Relaxed point defects in NaYTiO4 (P-421m)

Each is one defect in a periodic cell, named by the atoms that it adds and removes. Nearby atoms may have rearranged, and its site needn't be the most stable one. Unless it was free, the lattice is the bulk crystal's, which may come from another functional.

One Na vacancy (Na15O64Ti16Y16, charge +1), loosely relaxed in r2SCAN+rVV10:
111
Lattice="10.6308 0 0 0 10.6308 0 0 0 12.2488" pbc="T T T"
O 4.28 1.614 0.779
O 9.554 1.586 0.758
O 1.034 3.691 0.751
O 6.396 3.685 0.771
O 9.585 6.938 0.779
O 4.311 6.969 0.794
O 1.028 9.049 0.771
O 6.351 9.007 0.805
Y 1.208 1.421 1.254
Y 6.509 1.416 1.318
Y 4.154 3.887 1.322
Y 9.395 3.87 1.255
Y 1.227 6.809 1.323
Y 6.535 6.773 1.31
Y 4.117 9.193 1.31
Y 9.391 9.168 1.318
O 2.652 0.015 2.479
O 2.67 5.327 2.465
O 7.988 5.31 2.48
O 7.965 10.623 2.513
O 10.617 0 2.713
O 7.972 2.645 2.714
O 2.662 2.66 2.68
O 0.004 5.32 2.683
O 5.348 5.326 2.778
O 2.668 8.005 2.778
O 7.97 7.953 2.803
O 5.295 10.627 2.803
O 10.622 2.65 2.996
O 5.327 2.656 3.119
Ti 1.357 4.014 3.126
O 10.629 7.986 3.119
Ti 3.924 1.313 3.235
Ti 9.272 1.299 3.191
Ti 6.72 4.017 3.243
Ti 3.943 6.6 3.237
Ti 9.287 6.582 3.236
O 5.317 7.974 3.177
Ti 1.359 9.379 3.243
Ti 6.686 9.343 3.266
O 9.185 1.213 4.938
O 1.415 4.069 4.865
O 3.698 1.216 4.967
Na 6.677 1.436 5.018
O 6.977 4.132 4.961
O 3.72 6.378 4.951
O 9.191 6.355 4.968
Na 6.657 6.61 4.977
Na 3.952 9.31 4.977
Na 9.408 9.335 5.017
O 1.473 9.638 4.961
O 6.901 9.558 4.981
Na 3.755 3.928 5.137
Na 1.275 6.406 5.14
Na 1.212 1.602 5.222
Na 9.576 3.864 5.219
Na 8.994 1.023 7.172
Na 4.131 1.308 7.177
Na 6.573 4.043 7.164
Na 3.955 6.61 7.169
O 6.448 6.815 7.189
Na 9.281 6.791 7.176
O 4.161 9.107 7.189
Na 1.388 9.232 7.164
Na 6.611 9.266 7.176
O 6.57 1.571 7.287
O 4.25 3.73 7.282
O 1.073 6.913 7.281
O 9.544 9.232 7.286
O 0.463 2.07 7.654
O 10.044 3.122 7.654
O 2.563 0.085 8.89
O 8.059 5.221 8.889
Ti 6.631 6.648 8.907
Ti 3.99 9.289 8.907
Ti 6.609 1.375 9.026
Ti 4.008 3.96 8.979
Ti 1.301 6.666 8.978
Ti 9.348 9.269 9.025
O 2.725 5.384 9.148
O 7.946 10.605 9.14
O 5.273 0.019 9.362
Ti 1.255 1.419 9.352
Ti 9.392 3.914 9.351
O 5.359 5.304 9.401
O 7.992 7.931 9.361
O 2.646 8.016 9.401
O 7.969 2.631 9.616
O 2.666 2.688 9.583
O 0.03 5.325 9.583
O 5.318 7.976 9.572
O 10.602 10.627 9.616
O 5.314 2.663 9.717
O 0.005 7.973 9.715
O 0.003 2.661 10.179
Y 3.98 1.192 10.946
Y 6.663 4.135 10.938
Y 3.943 6.598 10.916
Y 9.17 6.639 10.946
Y 1.473 9.323 10.937
Y 6.681 9.341 10.916
Y 9.068 1.095 10.981
Y 1.567 4.227 10.981
O 8.945 4.362 11.35
O 6.793 0.94 11.443
O 1.703 0.972 11.351
O 6.902 6.415 11.383
O 8.912 9.45 11.443
O 3.752 9.553 11.383
O 3.824 4.361 11.468
O 1.705 6.484 11.469

One Na vacancy (Na15O64Ti16Y16, charge +3), loosely relaxed in r2SCAN+rVV10:
111
Lattice="10.6308 0 0 0 10.6308 0 0 0 12.2488" pbc="T T T"
O 1.045 3.702 0.746
O 4.284 1.61 0.78
O 9.55 1.579 0.758
O 6.39 3.69 0.773
O 9.578 6.937 0.781
O 4.351 6.997 0.767
O 1.026 9.044 0.772
O 6.323 8.98 0.777
Y 1.21 1.43 1.277
Y 6.514 1.423 1.336
Y 4.148 3.884 1.342
Y 9.399 3.868 1.279
Y 1.227 6.806 1.344
Y 6.565 6.753 1.329
Y 4.098 9.215 1.331
Y 9.393 9.166 1.337
O 2.649 0.019 2.475
O 2.679 5.335 2.46
O 7.994 5.305 2.483
O 7.958 10.614 2.496
O 10.617 -0.001 2.712
O 7.97 2.644 2.714
O 2.663 2.663 2.687
O 0.007 5.322 2.686
O 5.349 5.331 2.769
O 2.675 8.005 2.766
O 7.97 7.955 2.798
O 5.299 10.627 2.796
O 10.622 2.651 2.988
O 5.325 2.657 3.117
Ti 1.357 4.015 3.138
O 0.002 7.983 3.118
Ti 3.923 1.311 3.24
Ti 9.269 1.297 3.187
Ti 6.719 4.019 3.244
Ti 9.287 6.582 3.244
O 5.321 7.978 3.176
Ti 1.362 9.377 3.241
Ti 3.949 6.606 3.257
Ti 6.688 9.344 3.288
O 9.201 1.227 4.932
O 1.403 4.062 4.876
O 3.693 1.211 4.964
Na 6.672 1.452 5.018
O 6.985 4.132 4.956
O 3.709 6.37 4.956
O 9.188 6.352 4.968
Na 6.679 6.604 4.959
Na 3.946 9.332 4.958
Na 9.428 9.327 5.018
O 1.474 9.646 4.953
O 6.927 9.581 4.989
Na 3.736 3.918 5.122
Na 1.264 6.393 5.134
Na 1.209 1.551 5.183
Na 9.523 3.868 5.183
Na 8.947 0.976 7.113
Na 6.554 4.051 7.143
Na 1.394 9.221 7.143
Na 4.136 1.303 7.166
Na 3.969 6.628 7.156
O 6.473 6.793 7.161
Na 9.275 6.794 7.169
O 4.142 9.135 7.161
Na 6.591 9.243 7.16
O 6.578 1.592 7.274
O 4.235 3.703 7.264
O 1.046 6.911 7.268
O 9.565 9.24 7.275
O 0.422 2.11 7.688
O 10.092 3.084 7.681
O 2.567 0.086 8.937
Ti 4.003 3.96 8.949
O 8.059 5.226 8.937
Ti 6.64 6.639 8.876
Ti 3.982 9.298 8.876
Ti 6.608 1.374 9
Ti 1.301 6.666 8.951
Ti 9.346 9.267 9.001
O 2.72 5.379 9.145
O 7.944 10.603 9.138
O 5.281 0.016 9.337
O 7.989 7.939 9.334
O 5.349 5.307 9.366
O 2.651 8.007 9.369
Ti 1.29 1.392 9.533
Ti 9.366 3.948 9.532
O 5.32 7.977 9.507
O 10.589 0.013 9.624
O 7.985 2.62 9.616
O 2.66 2.699 9.613
O 0.039 5.32 9.611
O 5.315 2.664 9.705
O 0.006 7.976 9.709
O 0.008 2.667 10.261
Y 4.032 1.169 10.943
Y 6.608 4.159 10.935
Y 3.973 6.633 10.87
Y 9.138 6.692 10.943
Y 1.505 9.264 10.937
Y 6.655 9.31 10.869
Y 9.033 1.066 10.999
Y 1.608 4.266 11
O 1.734 0.934 11.375
O 6.754 0.916 11.445
O 8.91 4.393 11.374
O 6.865 6.442 11.371
O 8.889 9.417 11.446
O 3.789 9.523 11.374
O 3.873 4.398 11.474
O 1.74 6.526 11.478

One Na vacancy (Na15O64Ti16Y16, charge +2, atomic moments summing to 0.8 μB), loosely relaxed in r2SCAN+rVV10:
111
Lattice="10.6308 0 0 0 10.6308 0 0 0 12.2488" pbc="T T T"
O 9.549 1.584 0.748
O 1.042 3.697 0.734
O 4.282 1.615 0.785
O 6.395 3.685 0.777
O 9.583 6.941 0.787
O 4.316 6.972 0.802
O 1.028 9.046 0.776
O 6.36 9.011 0.807
Y 1.21 1.43 1.285
Y 6.513 1.413 1.328
Y 4.151 3.896 1.339
Y 9.402 3.87 1.286
Y 1.236 6.805 1.339
Y 6.533 6.782 1.321
Y 4.13 9.191 1.321
Y 9.387 9.172 1.327
O 2.655 0.017 2.477
O 2.669 5.326 2.482
O 7.991 5.311 2.483
O 7.969 10.626 2.517
O 10.621 0.004 2.71
O 7.977 2.648 2.717
O 2.661 2.662 2.69
O 0.005 5.318 2.689
O 5.301 -0.001 2.811
O 5.35 5.329 2.784
O 2.673 8.007 2.781
O 7.974 7.958 2.811
O 10.623 2.65 2.975
O 5.326 2.661 3.117
Ti 1.356 4.014 3.144
O 0.005 7.983 3.116
Ti 3.928 1.312 3.239
Ti 9.271 1.296 3.193
Ti 6.718 4.021 3.243
Ti 3.947 6.604 3.25
Ti 9.287 6.584 3.239
O 5.323 7.979 3.19
Ti 1.363 9.377 3.239
Ti 6.692 9.348 3.284
O 9.205 1.228 4.939
O 1.403 4.06 4.879
O 3.697 1.211 4.965
Na 6.647 1.452 5.008
O 6.988 4.13 4.958
O 3.711 6.373 4.954
O 9.189 6.356 4.966
Na 6.677 6.606 4.963
Na 3.948 9.332 4.962
Na 9.427 9.293 5.007
O 6.925 9.578 4.993
O 1.471 9.651 4.954
Na 1.214 1.53 5.135
Na 3.741 3.921 5.121
Na 9.502 3.873 5.136
Na 1.263 6.402 5.121
Na 8.901 0.927 7.094
Na 6.544 4.057 7.146
Na 1.402 9.209 7.143
Na 4.132 1.301 7.174
Na 3.964 6.623 7.155
O 6.463 6.794 7.172
Na 9.276 6.788 7.176
O 4.144 9.125 7.172
Na 6.582 9.228 7.171
O 6.57 1.59 7.271
O 4.232 3.714 7.271
O 1.062 6.905 7.269
O 9.561 9.227 7.27
O 0.414 2.142 7.614
O 10.101 3.088 7.615
O 2.572 0.081 8.941
O 8.052 5.231 8.943
Ti 6.635 6.642 8.889
Ti 3.987 9.294 8.889
Ti 6.609 1.373 9.003
Ti 4.006 3.965 8.96
Ti 1.308 6.668 8.958
Ti 9.346 9.268 9.002
O 2.722 5.381 9.143
O 7.944 10.602 9.128
O 5.284 0.017 9.336
O 7.989 7.942 9.335
O 5.347 5.31 9.374
O 2.655 8.005 9.376
O 5.323 7.98 9.53
O 10.595 0.018 9.596
Ti 1.306 1.377 9.562
O 7.988 2.624 9.602
O 2.662 2.695 9.592
Ti 9.349 3.966 9.563
O 0.037 5.322 9.587
O 5.318 2.664 9.698
O 0.007 7.978 9.698
O 0.007 2.666 10.227
Y 6.588 4.156 10.948
Y 3.973 6.628 10.915
Y 1.494 9.25 10.947
Y 6.657 9.319 10.911
Y 9.036 1.061 10.987
Y 4.057 1.173 10.955
Y 1.607 4.27 10.99
Y 9.15 6.713 10.954
O 1.743 0.932 11.376
O 6.762 0.935 11.431
O 8.905 4.402 11.376
O 6.873 6.445 11.374
O 8.907 9.417 11.43
O 3.784 9.525 11.375
O 3.864 4.38 11.469
O 1.724 6.523 11.47
